Relaxed point defects in Ta4AlC3 (P63/mmc)

Each is one defect in a periodic cell, named by the atoms that it adds and removes. Nearby atoms may have rearranged, and its site needn't be the most stable one. Unless it was free, the lattice is the bulk crystal's, which may come from another functional.

One interstitial S atom (Al14C42STa56), relaxed in r2SCAN with the lattice free:
113
Lattice="6.2624 5.4234 0 1.5656 -8.1352 0 0 0 -24.3072" pbc="T T T"
Ta 1.568 -6.323 -23.025
Ta 3.132 -3.617 -23.02
Ta 6.258 -3.618 -23.025
Ta 1.57 -0.909 -23.025
Ta 4.702 -0.907 -23.017
Ta 3.129 1.804 -23.017
Ta 6.263 1.81 -23.017
C 1.576 -4.525 -21.75
C 4.697 -4.511 -21.75
C 3.124 -1.815 -21.75
C 4.698 0.903 -21.76
C 6.265 -1.813 -21.744
C 1.563 0.903 -21.744
C 6.266 3.617 -21.744
Ta 0.001 -0.001 -20.598
Ta 3.148 0 -20.565
Ta 6.255 0.012 -20.565
Ta 4.691 2.696 -20.565
Ta 3.151 -5.408 -20.537
Ta 1.572 -2.737 -20.537
Ta 4.674 -2.705 -20.537
Al 1.52 -5.845 -18.236
Al 5.867 -3.899 -18.236
Al 3.132 -3.617 -18.236
Al 2.009 -1.107 -18.236
Al 4.836 -0.867 -18.236
S 0.001 -0.001 -18.236
Al 3.096 1.668 -18.236
Al 6.162 1.907 -18.236
Ta 3.151 -5.408 -15.935
Ta 1.572 -2.737 -15.935
Ta 4.674 -2.705 -15.935
Ta 0.001 -0.001 -15.875
Ta 3.148 0 -15.908
Ta 6.255 0.012 -15.908
Ta 4.691 2.696 -15.908
C 1.576 -4.525 -14.722
C 4.697 -4.511 -14.722
C 3.124 -1.815 -14.722
C 6.265 -1.813 -14.728
C 1.563 0.903 -14.728
C 4.698 0.903 -14.712
C 6.266 3.617 -14.728
Ta 3.132 -3.617 -13.452
Ta 4.702 -0.907 -13.455
Ta 3.129 1.804 -13.455
Ta 6.263 1.81 -13.455
Ta 1.568 -6.323 -13.447
Ta 6.258 -3.618 -13.447
Ta 1.57 -0.909 -13.447
C 3.133 -5.424 -12.114
C 1.567 -2.714 -12.114
C 4.697 -2.713 -12.114
C 0.001 -0.001 -12.113
C 3.133 -0.001 -12.114
C 6.263 -0.001 -12.114
C 4.698 2.71 -12.114
Ta 1.566 -4.52 -10.784
Ta 4.697 -4.522 -10.784
Ta 3.133 -1.809 -10.784
Ta 6.265 -1.812 -10.783
Ta 1.564 0.903 -10.783
Ta 4.698 0.903 -10.787
Ta 6.265 3.616 -10.783
C 1.566 -6.327 -9.511
C 3.132 -3.617 -9.512
C 6.263 -3.619 -9.511
C 1.569 -0.905 -9.511
C 4.698 -0.904 -9.512
C 3.133 1.806 -9.512
C 6.262 1.806 -9.512
Ta 3.133 -5.425 -8.315
Ta 1.567 -2.713 -8.315
Ta 4.698 -2.713 -8.315
Ta 0.001 -0.001 -8.316
Ta 3.131 -0.001 -8.315
Ta 6.264 -0.003 -8.315
Ta 4.699 2.712 -8.315
Al 1.568 -4.52 -6.083
Al 4.697 -4.52 -6.083
Al 3.132 -1.811 -6.083
Al 6.263 -1.81 -6.083
Al 1.566 0.903 -6.083
Al 4.698 0.903 -6.083
Al 6.264 3.614 -6.083
Ta 3.131 -0.001 -3.85
Ta 6.264 -0.003 -3.85
Ta 4.699 2.712 -3.85
Ta 3.133 -5.425 -3.85
Ta 1.567 -2.713 -3.85
Ta 4.698 -2.713 -3.85
Ta 0.001 -0.001 -3.85
C 1.566 -6.327 -2.654
C 3.132 -3.617 -2.653
C 6.263 -3.619 -2.654
C 1.569 -0.905 -2.654
C 4.698 -0.904 -2.653
C 3.133 1.806 -2.653
C 6.262 1.806 -2.653
Ta 1.566 -4.52 -1.381
Ta 4.698 -4.522 -1.381
Ta 3.133 -1.809 -1.381
Ta 6.265 -1.812 -1.382
Ta 1.564 0.903 -1.382
Ta 4.698 0.903 -1.378
Ta 6.265 3.616 -1.382
C 3.133 -5.424 -0.051
C 1.567 -2.714 -0.051
C 4.697 -2.713 -0.051
C 0.001 -0.001 -0.052
C 3.133 -0.001 -0.052
C 6.263 -0.001 -0.052
C 4.698 2.71 -0.052

One interstitial H atom (Al14C42HTa56), relaxed in r2SCAN with the lattice free:
113
Lattice="6.254 5.4162 0 1.5635 -8.1242 0 0 0 -24.1494" pbc="T T T"
Ta 1.563 -6.323 -22.817
Ta 3.127 -3.61 -22.829
Ta 6.258 -3.608 -22.817
Ta 1.559 -0.9 -22.817
Ta 4.69 -0.902 -22.826
Ta 3.127 1.807 -22.826
Ta 6.254 1.805 -22.826
C 1.566 -4.514 -21.557
C 4.69 -4.51 -21.557
C 3.124 -1.806 -21.557
C 4.69 0.904 -21.56
C 6.264 -1.81 -21.542
C 1.554 0.897 -21.542
C 6.254 3.623 -21.542
Ta 3.129 -5.414 -20.36
Ta 1.564 -2.71 -20.36
Ta 4.688 -2.706 -20.36
Ta 3.13 0 -20.363
Ta 6.253 0.004 -20.363
Ta 4.688 2.707 -20.363
Ta 1.563 -8.123 -20.303
H 1.563 -8.123 -18.12
Al 1.561 -6.075 -18.12
Al 6.045 -3.734 -18.12
Al 3.127 -3.61 -18.12
Al 1.775 -1.021 -18.12
Al 4.745 -0.894 -18.12
Al 3.106 1.754 -18.12
Al 6.219 1.85 -18.12
Ta 1.563 -8.123 -15.938
Ta 3.129 -5.414 -15.881
Ta 1.564 -2.71 -15.881
Ta 4.688 -2.706 -15.881
Ta 3.13 0 -15.877
Ta 6.253 0.004 -15.877
Ta 4.688 2.707 -15.877
C 1.566 -4.514 -14.684
C 4.69 -4.51 -14.684
C 3.124 -1.806 -14.684
C 6.264 -1.81 -14.699
C 1.554 0.897 -14.699
C 4.69 0.904 -14.68
C 6.254 3.623 -14.699
Ta 1.563 -6.323 -13.424
Ta 3.127 -3.61 -13.412
Ta 6.258 -3.608 -13.424
Ta 1.559 -0.9 -13.424
Ta 4.69 -0.902 -13.415
Ta 3.127 1.807 -13.415
Ta 6.254 1.805 -13.415
C 1.563 -8.123 -12.085
C 3.126 -5.417 -12.083
C 1.563 -2.706 -12.083
C 4.692 -2.708 -12.083
C 3.127 0 -12.085
C 6.255 0.002 -12.085
C 4.689 2.709 -12.085
Ta 6.254 -1.804 -10.751
Ta 1.563 0.903 -10.751
Ta 6.254 3.612 -10.751
Ta 1.563 -4.513 -10.749
Ta 4.691 -4.512 -10.749
Ta 3.126 -1.804 -10.749
Ta 4.69 0.904 -10.748
C 1.564 -6.319 -9.477
C 3.127 -3.61 -9.477
C 6.254 -3.609 -9.477
C 1.563 -0.902 -9.477
C 4.691 -0.902 -9.477
C 3.126 1.806 -9.477
C 6.254 1.807 -9.477
Ta 1.563 -8.123 -8.281
Ta 3.127 -5.415 -8.281
Ta 1.563 -2.708 -8.281
Ta 4.69 -2.707 -8.281
Ta 3.127 0.001 -8.281
Ta 6.254 0.001 -8.281
Ta 4.69 2.709 -8.281
Al 1.564 -4.513 -6.046
Al 4.69 -4.512 -6.046
Al 3.127 -1.805 -6.046
Al 6.254 -1.804 -6.046
Al 1.564 0.903 -6.046
Al 4.69 0.904 -6.046
Al 6.253 3.611 -6.046
Ta 1.563 -8.123 -3.81
Ta 3.127 -5.415 -3.81
Ta 1.563 -2.708 -3.81
Ta 4.69 -2.707 -3.81
Ta 3.127 0.001 -3.811
Ta 6.254 0.001 -3.811
Ta 4.69 2.709 -3.811
C 1.564 -6.319 -2.614
C 3.127 -3.61 -2.615
C 6.254 -3.609 -2.614
C 1.563 -0.902 -2.614
C 4.691 -0.902 -2.615
C 3.126 1.806 -2.615
C 6.254 1.807 -2.615
Ta 1.563 -4.513 -1.343
Ta 4.691 -4.512 -1.343
Ta 3.126 -1.804 -1.343
Ta 6.254 -1.804 -1.341
Ta 1.563 0.903 -1.341
Ta 4.69 0.904 -1.344
Ta 6.254 3.612 -1.341
C 1.563 -8.123 -0.007
C 3.126 -5.417 -0.008
C 1.563 -2.706 -0.008
C 4.692 -2.708 -0.008
C 3.127 0 -0.007
C 6.255 0.002 -0.007
C 4.689 2.709 -0.007

One interstitial N atom (Al14C42NTa56), relaxed in r2SCAN with the lattice free:
113
Lattice="6.2569 5.4187 0 1.5642 -8.128 0 0 0 -24.1435" pbc="T T T"
Ta 1.564 -6.325 -22.809
Ta 3.13 -3.614 -22.823
Ta 6.261 -3.614 -22.809
Ta 1.564 -0.902 -22.809
Ta 4.69 -0.903 -22.812
Ta 3.133 1.807 -22.812
Ta 6.258 1.801 -22.812
C 4.694 0.902 -21.555
C 1.566 -4.522 -21.549
C 4.697 -4.514 -21.549
C 3.125 -1.806 -21.549
C 6.273 -1.817 -21.532
C 1.55 0.893 -21.532
C 6.258 3.629 -21.532
Ta 3.137 -5.41 -20.354
Ta 1.57 -2.722 -20.354
Ta 4.682 -2.71 -20.354
Ta 3.14 -0.002 -20.357
Ta 6.253 0.008 -20.357
Ta 4.688 2.699 -20.357
Ta 0.001 -0.001 -20.27
Al 1.562 -6.206 -18.113
Al 6.158 -3.676 -18.113
Al 3.13 -3.614 -18.113
Al 1.669 -0.96 -18.113
Al 4.728 -0.906 -18.113
N 0.001 -0.001 -18.113
Al 3.111 1.776 -18.113
Al 6.243 1.836 -18.113
Ta 0.001 -0.001 -15.956
Ta 3.137 -5.41 -15.873
Ta 1.57 -2.722 -15.873
Ta 4.682 -2.71 -15.873
Ta 3.14 -0.002 -15.87
Ta 6.253 0.008 -15.87
Ta 4.688 2.699 -15.87
C 1.566 -4.522 -14.677
C 4.697 -4.514 -14.677
C 3.125 -1.806 -14.677
C 6.273 -1.817 -14.695
C 1.55 0.893 -14.695
C 4.694 0.902 -14.672
C 6.258 3.629 -14.695
Ta 1.564 -6.325 -13.418
Ta 3.13 -3.614 -13.404
Ta 6.261 -3.614 -13.418
Ta 1.564 -0.902 -13.418
Ta 4.69 -0.903 -13.415
Ta 3.133 1.807 -13.415
Ta 6.258 1.801 -13.415
C 3.128 -5.421 -12.078
C 1.565 -2.709 -12.078
C 4.695 -2.711 -12.078
C 0.001 -0.001 -12.077
C 3.13 -0.002 -12.076
C 6.258 -0.001 -12.076
C 4.693 2.708 -12.076
Ta 1.565 -4.516 -10.745
Ta 4.694 -4.518 -10.745
Ta 3.13 -1.807 -10.745
Ta 6.259 -1.808 -10.745
Ta 1.565 0.901 -10.745
Ta 4.694 0.902 -10.746
Ta 6.258 3.612 -10.745
C 1.565 -6.323 -9.473
C 3.13 -3.614 -9.472
C 6.258 -3.615 -9.473
C 1.566 -0.904 -9.473
C 4.695 -0.904 -9.473
C 3.13 1.804 -9.473
C 6.257 1.805 -9.473
Ta 3.13 -5.42 -8.277
Ta 1.565 -2.711 -8.277
Ta 4.693 -2.71 -8.277
Ta 0.001 -0.001 -8.277
Ta 3.129 -0.001 -8.276
Ta 6.259 -0.002 -8.276
Ta 4.694 2.709 -8.276
Al 1.567 -4.517 -6.042
Al 4.693 -4.516 -6.042
Al 3.129 -1.809 -6.042
Al 6.258 -1.808 -6.042
Al 1.565 0.902 -6.042
Al 4.694 0.902 -6.042
Al 6.258 3.612 -6.042
Ta 3.13 -5.42 -3.806
Ta 1.565 -2.711 -3.806
Ta 4.693 -2.71 -3.806
Ta 0.001 -0.001 -3.807
Ta 3.129 -0.001 -3.808
Ta 6.259 -0.002 -3.808
Ta 4.694 2.709 -3.808
C 1.565 -6.323 -2.61
C 3.13 -3.614 -2.611
C 6.258 -3.615 -2.61
C 1.566 -0.904 -2.61
C 4.695 -0.904 -2.61
C 3.13 1.804 -2.61
C 6.257 1.805 -2.61
Ta 1.565 -4.516 -1.338
Ta 4.694 -4.518 -1.338
Ta 3.13 -1.807 -1.338
Ta 6.259 -1.808 -1.338
Ta 1.565 0.901 -1.338
Ta 4.694 0.902 -1.337
Ta 6.258 3.612 -1.338
C 3.128 -5.421 -0.005
C 1.565 -2.709 -0.005
C 4.695 -2.711 -0.005
C 0.001 -0.001 -0.006
C 3.13 -0.002 -0.007
C 6.258 -0.001 -0.007
C 4.693 2.708 -0.007

One interstitial F atom (Al14C42FTa56), relaxed in r2SCAN with the lattice free:
113
Lattice="6.2552 5.4172 0 1.5638 -8.1258 0 0 0 -24.2211" pbc="T T T"
Ta 1.565 -6.323 -22.912
Ta 3.129 -3.613 -22.908
Ta 6.258 -3.612 -22.912
Ta 1.563 -0.903 -22.912
Ta 4.702 -0.911 -22.906
Ta 3.118 1.799 -22.906
Ta 6.257 1.816 -22.906
C 1.569 -4.521 -21.639
C 4.695 -4.509 -21.639
C 3.122 -1.808 -21.639
C 6.261 -1.81 -21.629
C 1.561 0.899 -21.629
C 4.693 0.902 -21.648
C 6.256 3.615 -21.629
Ta 0.001 -0.001 -20.481
Ta 3.14 -5.414 -20.432
Ta 1.563 -2.722 -20.432
Ta 4.683 -2.702 -20.432
Ta 3.135 -0.003 -20.445
Ta 6.255 0.004 -20.445
Ta 4.688 2.703 -20.445
Al 1.551 -5.96 -18.172
Al 5.95 -3.806 -18.172
Al 3.129 -3.613 -18.172
Al 1.885 -1.073 -18.172
Al 4.797 -0.897 -18.172
F 0.001 -0.001 -18.172
Al 3.083 1.71 -18.172
Al 6.197 1.891 -18.172
Ta 3.14 -5.414 -15.912
Ta 1.563 -2.722 -15.912
Ta 4.683 -2.702 -15.912
Ta 0.001 -0.001 -15.863
Ta 3.135 -0.003 -15.898
Ta 6.255 0.004 -15.898
Ta 4.688 2.703 -15.898
C 1.569 -4.521 -14.704
C 4.695 -4.509 -14.704
C 3.122 -1.808 -14.704
C 6.261 -1.81 -14.714
C 1.561 0.899 -14.714
C 4.693 0.902 -14.695
C 6.256 3.615 -14.714
Ta 1.565 -6.323 -13.432
Ta 3.129 -3.613 -13.435
Ta 6.258 -3.612 -13.432
Ta 1.563 -0.903 -13.432
Ta 4.702 -0.911 -13.437
Ta 3.118 1.799 -13.437
Ta 6.257 1.816 -13.437
C 3.129 -5.419 -12.097
C 1.564 -2.71 -12.097
C 4.693 -2.71 -12.097
C 0.001 -0.001 -12.092
C 3.129 -0.001 -12.097
C 6.256 -0.001 -12.097
C 4.692 2.707 -12.097
Ta 1.566 -4.518 -10.768
Ta 4.694 -4.514 -10.768
Ta 3.127 -1.807 -10.768
Ta 6.255 -1.808 -10.762
Ta 1.565 0.903 -10.762
Ta 4.693 0.902 -10.768
Ta 6.257 3.61 -10.762
C 1.564 -6.319 -9.492
C 3.129 -3.613 -9.493
C 6.255 -3.614 -9.492
C 1.567 -0.905 -9.492
C 4.692 -0.904 -9.492
C 3.13 1.804 -9.492
C 6.256 1.804 -9.492
Ta 3.129 -5.418 -8.294
Ta 1.565 -2.71 -8.294
Ta 4.693 -2.71 -8.294
Ta 0.001 -0.001 -8.295
Ta 3.129 -0.003 -8.295
Ta 6.258 -0.001 -8.295
Ta 4.691 2.708 -8.295
Al 1.566 -4.515 -6.061
Al 4.692 -4.515 -6.061
Al 3.129 -1.808 -6.061
Al 6.257 -1.808 -6.061
Al 1.564 0.901 -6.061
Al 4.693 0.902 -6.061
Al 6.257 3.611 -6.061
Ta 3.129 -5.418 -3.828
Ta 1.565 -2.71 -3.828
Ta 4.693 -2.71 -3.828
Ta 0.001 -0.001 -3.827
Ta 3.129 -0.003 -3.827
Ta 6.258 -0.001 -3.827
Ta 4.691 2.708 -3.827
C 1.564 -6.319 -2.63
C 3.129 -3.613 -2.629
C 6.255 -3.614 -2.63
C 1.567 -0.905 -2.63
C 4.692 -0.904 -2.63
C 3.13 1.804 -2.63
C 6.256 1.804 -2.63
Ta 1.566 -4.518 -1.354
Ta 4.694 -4.514 -1.354
Ta 3.127 -1.807 -1.354
Ta 6.255 -1.808 -1.36
Ta 1.565 0.903 -1.36
Ta 4.693 0.902 -1.354
Ta 6.257 3.61 -1.36
C 3.129 -5.419 -0.025
C 1.564 -2.71 -0.025
C 4.693 -2.71 -0.025
C 0.001 -0.001 -0.03
C 3.129 -0.001 -0.025
C 6.256 -0.001 -0.025
C 4.692 2.707 -0.025

One interstitial B atom (Al14BC42Ta56), relaxed in r2SCAN with the lattice free:
113
Lattice="6.2537 5.4158 0 1.5634 -8.1238 0 0 0 -24.2478" pbc="T T T"
C 3.139 -5.415 -24.193
C 1.566 -2.702 -24.198
C 4.689 -2.717 -24.198
C 0.005 -0.011 -24.193
C 3.14 -0.005 -24.198
C 6.252 0.001 -24.193
C 4.695 2.705 -24.209
Ta 1.568 -6.321 -22.872
Ta 3.128 -3.613 -22.868
Ta 6.258 -3.614 -22.872
Ta 1.57 -0.903 -22.868
Ta 4.697 -0.909 -22.868
Ta 3.133 1.803 -22.872
Ta 6.258 1.803 -22.872
C 1.567 -4.517 -21.593
C 4.695 -4.515 -21.593
C 3.132 -1.808 -21.591
C 6.26 -1.809 -21.593
C 1.568 0.901 -21.593
C 4.695 0.899 -21.593
C 6.259 3.608 -21.593
Ta 3.133 -5.419 -20.396
Ta 1.567 -2.711 -20.394
Ta 4.696 -2.711 -20.394
Ta 0.005 -0.004 -20.396
Ta 3.132 -0.002 -20.394
Ta 6.258 -0.002 -20.396
Ta 4.695 2.705 -20.392
Al 1.568 -6.321 -18.159
Al 3.133 -3.614 -18.159
Al 6.26 -3.613 -18.159
Al 1.568 -0.906 -18.159
Al 4.695 -0.904 -18.159
Al 3.131 1.803 -18.159
Al 6.258 1.801 -18.159
Ta 3.131 -5.419 -15.923
Ta 1.568 -2.711 -15.924
Ta 4.695 -2.711 -15.924
Ta 0.005 -0.002 -15.923
Ta 3.132 -0.003 -15.924
Ta 6.259 -0.003 -15.923
Ta 4.695 2.705 -15.923
C 1.568 -4.516 -14.725
C 4.696 -4.516 -14.726
C 3.132 -1.808 -14.726
C 6.258 -1.808 -14.725
C 1.569 0.9 -14.725
C 4.694 0.9 -14.726
C 6.259 3.607 -14.726
Ta 3.132 -3.614 -13.453
Ta 6.259 -3.613 -13.452
Ta 1.568 -0.906 -13.453
Ta 4.695 -0.905 -13.453
Ta 3.131 1.803 -13.452
Ta 6.259 1.801 -13.452
Ta 1.568 -6.321 -13.45
C 3.132 -5.419 -12.12
C 1.568 -2.711 -12.121
C 4.695 -2.711 -12.121
C 0.005 -0.003 -12.12
C 3.132 -0.003 -12.121
C 6.259 -0.003 -12.12
C 4.695 2.705 -12.122
Ta 1.571 -4.515 -10.781
Ta 4.695 -4.517 -10.784
Ta 3.132 -1.808 -10.782
Ta 6.257 -1.807 -10.781
Ta 1.568 0.897 -10.781
Ta 4.696 0.9 -10.784
Ta 6.258 3.608 -10.784
C 1.568 -6.321 -9.496
C 3.135 -3.604 -9.509
C 6.25 -3.615 -9.511
C 1.574 -0.913 -9.509
C 4.685 -0.907 -9.509
C 3.137 1.796 -9.511
C 6.262 1.81 -9.511
Ta 3.151 -5.411 -8.325
Ta 1.571 -2.704 -8.308
Ta 4.688 -2.712 -8.308
Ta 3.136 -0.009 -8.308
Ta 6.242 0.01 -8.325
Ta 4.695 2.705 -8.316
Ta 6.255 5.393 -8.325
Al 1.559 -4.589 -6.056
Al 4.684 -4.534 -6.068
Al 6.326 -1.78 -6.056
Al 1.51 0.944 -6.056
Al 4.716 0.899 -6.068
Al 6.248 3.626 -6.068
Al 3.132 -1.808 -6.043
C 1.568 -6.321 -4.969
Ta 3.146 -5.411 -3.787
Ta 1.565 -2.705 -3.789
Ta 4.692 -2.717 -3.789
Ta 0.004 -0.019 -3.787
Ta 3.139 -0.003 -3.789
Ta 6.245 0.005 -3.787
Ta 4.695 2.705 -3.77
C 3.136 -3.602 -2.58
C 6.252 -3.622 -2.572
C 1.576 -0.915 -2.58
C 4.683 -0.908 -2.58
C 3.142 1.801 -2.572
C 6.255 1.812 -2.572
B 1.568 -6.321 -2.498
Ta 1.567 -4.502 -1.281
Ta 4.685 -4.521 -1.288
Ta 3.132 -1.808 -1.304
Ta 6.247 -1.817 -1.281
Ta 1.581 0.894 -1.281
Ta 4.705 0.893 -1.288
Ta 6.259 3.619 -1.288
